Relaxed point defects in SiC (P21)

Each is one defect in a periodic cell, named by the atoms that it adds and removes. Nearby atoms may have rearranged, and its site needn't be the most stable one. Unless it was free, the lattice is the bulk crystal's, which may come from another functional.

One Si vacancy (C56Si55), relaxed in r2SCAN:
111
Lattice="0 -10.1586 0 -10.677 0 -0.0002 13.3623 -10.1586 -10.7783" pbc="T T T"
Si 3.115 -18.527 -10.03
C 4.975 -18.407 -10.004
C 10.25 -18.379 -10.019
Si 8.462 -17.755 -10.01
C 8.454 -15.849 -10.017
C 3.106 -15.52 -10.031
Si 4.936 -15.207 -10.017
Si 10.226 -15.207 -10.014
C 5.131 -13.358 -10.016
C 10.218 -13.316 -10.029
Si 8.446 -12.671 -10.02
C 8.468 -10.762 -10.01
C 3.126 -10.341 -10.014
Si 4.979 -10.162 -10.003
Si 10.257 -10.134 -10.022
Si 0.451 -17.757 -8.47
Si 5.797 -17.753 -8.465
C 0.436 -15.863 -8.483
C 5.792 -15.858 -8.468
Si 7.568 -15.217 -8.475
C 7.58 -13.31 -8.471
Si 0.426 -12.669 -8.504
Si 5.799 -12.668 -8.451
C 0.441 -10.775 -8.47
Si 7.585 -10.132 -8.464
C 7.578 -8.228 -8.466
Si 2.204 -15.226 -8.439
C 5.811 -10.778 -8.449
Si 2.206 -10.163 -8.405
C 2.205 -8.25 -8.408
C 2.114 -13.382 -8.275
C -0.451 -13.31 -6.958
C 3.125 -15.863 -6.928
C 8.456 -15.849 -6.936
Si -0.444 -15.218 -6.945
Si 4.897 -15.221 -6.938
C 4.902 -13.315 -6.933
Si 3.14 -12.672 -6.921
Si 8.456 -12.672 -6.936
C 3.134 -10.781 -6.907
C 8.463 -10.768 -6.923
Si -0.441 -10.133 -6.922
Si 4.908 -10.134 -6.923
C -0.441 -8.23 -6.927
C 4.904 -8.233 -6.93
Si 3.126 -7.598 -6.924
Si 8.461 -7.595 -6.927
Si -3.114 -15.214 -5.402
Si 2.228 -15.218 -5.398
C -3.118 -13.305 -5.408
C 2.224 -13.309 -5.39
Si 0.449 -12.669 -5.436
Si 5.786 -12.674 -5.397
C 0.452 -10.761 -5.384
C 5.793 -10.767 -5.386
Si -3.105 -10.131 -5.385
Si 2.232 -10.134 -5.377
C -3.108 -8.226 -5.386
C 2.234 -8.23 -5.384
Si 0.454 -7.599 -5.391
Si 5.79 -7.595 -5.39
C 0.45 -5.694 -5.409
C 5.786 -5.689 -5.397
C -5.797 -13.306 -3.873
C -0.458 -13.315 -3.938
Si -2.229 -12.669 -3.877
Si 3.116 -12.667 -3.863
C -5.777 -8.227 -3.851
C -2.225 -5.685 -3.863
C 3.114 -5.693 -3.859
Si -5.789 -5.057 -3.863
Si -0.45 -5.044 -3.89
C -2.213 -10.761 -3.846
C 3.121 -10.761 -3.841
Si -5.775 -10.129 -3.848
Si -0.437 -10.131 -3.821
C -0.434 -8.215 -3.835
Si -2.217 -7.59 -3.848
Si 3.12 -7.597 -3.848
C -3.169 -3.156 -2.377
Si 0.459 -2.554 -2.438
C -4.878 -10.759 -2.313
C 0.471 -10.821 -2.327
Si -3.083 -10.129 -2.296
Si 2.213 -10.131 -2.303
C -3.098 -8.214 -2.3
C 2.217 -8.218 -2.307
Si -4.889 -7.596 -2.312
Si 0.463 -7.518 -2.32
C -4.904 -5.693 -2.323
C 0.44 -5.6 -2.331
Si -3.138 -5.044 -2.341
Si 2.233 -5.046 -2.325
C 2.231 -3.156 -2.335
Si -4.915 -2.507 -2.344
C -0.527 -2.946 -0.919
C -7.552 -10.771 -0.784
C -2.248 -10.822 -0.761
Si -5.773 -10.131 -0.778
C -5.782 -8.227 -0.776
C -0.434 -7.864 -0.752
Si -7.563 -7.593 -0.771
Si -2.241 -7.518 -0.763
C -7.567 -5.697 -0.787
C -2.24 -5.6 -0.789
Si -5.79 -5.056 -0.784
Si -0.462 -4.882 -0.797
C -5.781 -3.147 -0.798
Si -2.337 -2.555 -0.829
Si -7.565 -2.506 -0.805
Si -0.385 -0.942 -0.67
